Relaxed structures: Ba2MgP2

In Ba2MgP2, a fraction x of the Ba atoms was replaced by Sr. Every composition used one cell of 10 atoms with 4 of these sites, and the atoms and the lattice relaxed.

Ba2MgP2 (Cmc21), relaxed in vdW-DF3-opt2 (Quantum ESPRESSO):
{"group": "Cmc2_1", "cell": {"a": 4.461, "b": 16.883, "c": 7.987}, "sites": [["Ba", "4a", 0, 0.0444, 0.997], ["Ba", "4a", 0, 0.2035, 0.6674], ["Mg", "4a", 0, 0.4072, 0.8557], ["P", "4a", 0, 0.1683, 0.2846], ["P", "4a", 0, 0.445, 0.1911]]}

Ba2MgP2 (Cmc21), relaxed in r2SCAN+D4 (our DFT code):
{"group": "Cmc2_1", "cell": {"a": 4.472, "b": 16.923, "c": 8.024}, "sites": [["Ba", "4a", 0, 0.0444, 0.9964], ["Ba", "4a", 0, 0.2034, 0.6676], ["Mg", "4a", 0, 0.4075, 0.8561], ["P", "4a", 0, 0.1671, 0.2862], ["P", "4a", 0, 0.4457, 0.1896]]}

Ba2MgP2 (Cmc21), relaxed in LDA (SIESTA):
{"group": "Cmc2_1", "cell": {"a": 4.409, "b": 16.605, "c": 7.891}, "sites": [["Ba", "4a", 0, 0.0447, 0.9979], ["Ba", "4a", 0, 0.2034, 0.6662], ["Mg", "4a", 0, 0.4073, 0.8555], ["P", "4a", 0, 0.1696, 0.2838], ["P", "4a", 0, 0.4447, 0.1926]]}

Ba3SrMg2P4 (Cm), relaxed in PBEsol (our DFT code):
{"group": "Cm", "cell": {"a": 16.821, "b": 4.408, "c": 7.721, "beta": 90.64}, "sites": [["Ba", "2a", 0.0407, 0, 0.0019], ["Ba", "2a", 0.204, 0, 0.3315], ["Ba", "2a", 0.2968, 0.5, 0.8283], ["Mg", "2a", 0.0914, 0.5, 0.6452], ["Mg", "2a", 0.4073, 0, 0.1507], ["P", "2a", 0.0536, 0.5, 0.3094], ["P", "2a", 0.1673, 0, 0.7213], ["P", "2a", 0.334, 0.5, 0.2262], ["P", "2a", 0.4434, 0, 0.7946], ["Sr", "2a", 0.4615, 0.5, 0.4992]]}

Ba3SrMg2P4 (Cm), relaxed in vdW-DF3-opt2 (Quantum ESPRESSO):
{"group": "Cm", "cell": {"a": 16.984, "b": 4.439, "c": 7.735, "beta": 90.66}, "sites": [["Ba", "2a", 0.04, 0, 0.0023], ["Ba", "2a", 0.204, 0, 0.3293], ["Ba", "2a", 0.2969, 0.5, 0.8262], ["Mg", "2a", 0.0915, 0.5, 0.6455], ["Mg", "2a", 0.4071, 0, 0.1519], ["P", "2a", 0.0536, 0.5, 0.31], ["P", "2a", 0.1669, 0, 0.7221], ["P", "2a", 0.3348, 0.5, 0.2278], ["P", "2a", 0.443, 0, 0.7932], ["Sr", "2a", 0.4622, 0.5, 0.4999]]}

BaSrMgP2 (Cm), relaxed in PBEsol (our DFT code):
{"group": "Cm", "cell": {"a": 16.487, "b": 4.364, "c": 7.75, "beta": 90.48}, "sites": [["Ba", "2a", 0.0436, 0, 0.5006], ["Ba", "2a", 0.2958, 0.5, 0.6676], ["Mg", "2a", 0.0926, 0.5, 0.8611], ["Mg", "2a", 0.4054, 0, 0.347], ["P", "2a", 0.0567, 0.5, 0.1933], ["P", "2a", 0.169, 0, 0.7896], ["P", "2a", 0.3289, 0.5, 0.2671], ["P", "2a", 0.4436, 0, 0.7029], ["Sr", "2a", 0.2035, 0, 0.1615], ["Sr", "2a", 0.4608, 0.5, 0.0011]]}

BaSrMgP2 (Cm), relaxed in vdW-DF3-opt2 (Quantum ESPRESSO):
{"group": "Cm", "cell": {"a": 16.612, "b": 4.39, "c": 7.772, "beta": 90.56}, "sites": [["Ba", "2a", 0.2042, 0, 0.3313], ["Ba", "2a", 0.4566, 0.5, 0.4999], ["Mg", "2a", 0.0951, 0.5, 0.6543], ["Mg", "2a", 0.4073, 0, 0.1388], ["P", "2a", 0.0566, 0.5, 0.2959], ["P", "2a", 0.1709, 0, 0.7352], ["P", "2a", 0.3312, 0.5, 0.2094], ["P", "2a", 0.4429, 0, 0.807], ["Sr", "2a", 0.0387, 0, 0.9994], ["Sr", "2a", 0.2966, 0.5, 0.837]]}

BaSrMgP2 (Cm), relaxed in r2SCAN+D4 (our DFT code):
{"group": "Cm", "cell": {"a": 16.645, "b": 4.399, "c": 7.819, "beta": 90.51}, "sites": [["Ba", "2a", 0.2041, 0, 0.3306], ["Ba", "2a", 0.4564, 0.5, 0.5004], ["Mg", "2a", 0.0945, 0.5, 0.6545], ["Mg", "2a", 0.4077, 0, 0.1381], ["P", "2a", 0.056, 0.5, 0.2977], ["P", "2a", 0.1698, 0, 0.7325], ["P", "2a", 0.3325, 0.5, 0.2082], ["P", "2a", 0.4437, 0, 0.8083], ["Sr", "2a", 0.0388, 0, 0.0001], ["Sr", "2a", 0.2965, 0.5, 0.8377]]}

BaSrMgP2 (Cm), relaxed in LDA (SIESTA):
{"group": "Cm", "cell": {"a": 16.361, "b": 4.341, "c": 7.688, "beta": 90.52}, "sites": [["Ba", "2a", 0.2043, 0, 0.3333], ["Ba", "2a", 0.4565, 0.5, 0.4991], ["Mg", "2a", 0.0946, 0.5, 0.6535], ["Mg", "2a", 0.4073, 0, 0.139], ["P", "2a", 0.0571, 0.5, 0.2952], ["P", "2a", 0.1719, 0, 0.7351], ["P", "2a", 0.3302, 0.5, 0.2108], ["P", "2a", 0.4424, 0, 0.8053], ["Sr", "2a", 0.039, 0, 0.9986], ["Sr", "2a", 0.2967, 0.5, 0.8383]]}

BaSr3Mg2P4 (Cm), relaxed in vdW-DF3-opt2 (Quantum ESPRESSO):
{"group": "Cm", "cell": {"a": 16.19, "b": 4.331, "c": 7.809, "beta": 90.84}, "sites": [["Ba", "2a", 0.0467, 0, 0.0008], ["Mg", "2a", 0.0948, 0.5, 0.6416], ["Mg", "2a", 0.4035, 0, 0.146], ["P", "2a", 0.0558, 0.5, 0.3117], ["P", "2a", 0.1755, 0, 0.7161], ["P", "2a", 0.3255, 0.5, 0.2201], ["P", "2a", 0.4402, 0, 0.7954], ["Sr", "2a", 0.204, 0, 0.3427], ["Sr", "2a", 0.2976, 0.5, 0.8365], ["Sr", "2a", 0.4563, 0.5, 0.4974]]}

Sr2MgP2 (Cmc21), relaxed in vdW-DF3-opt2 (Quantum ESPRESSO):
{"group": "Cmc2_1", "cell": {"a": 4.316, "b": 16.344, "c": 7.49}, "sites": [["Mg", "4a", 0, 0.4048, 0.6468], ["P", "4a", 0, 0.1717, 0.2297], ["P", "4a", 0, 0.441, 0.2965], ["Sr", "4a", 0, 0.0385, 0.498], ["Sr", "4a", 0, 0.2036, 0.8332]]}

Sr2MgP2 (Cmc21), relaxed in rev-vdW-DF2 (CP2K):
{"group": "Cmc2_1", "cell": {"a": 4.332, "b": 16.509, "c": 7.557}, "sites": [["Mg", "4a", 0, 0.4045, 0.8535], ["P", "4a", 0, 0.1727, 0.27], ["P", "4a", 0, 0.4412, 0.204], ["Sr", "4a", 0, 0.04, 0.0028], ["Sr", "4a", 0, 0.2036, 0.6657]]}

Sr2MgP2 (Cmc21), relaxed in LDA (SIESTA):
{"group": "Cmc2_1", "cell": {"a": 4.27, "b": 16.109, "c": 7.423}, "sites": [["Mg", "4a", 0, 0.4051, 0.8532], ["P", "4a", 0, 0.1725, 0.27], ["P", "4a", 0, 0.4406, 0.2047], ["Sr", "4a", 0, 0.0386, 0.0028], ["Sr", "4a", 0, 0.2034, 0.6652]]}
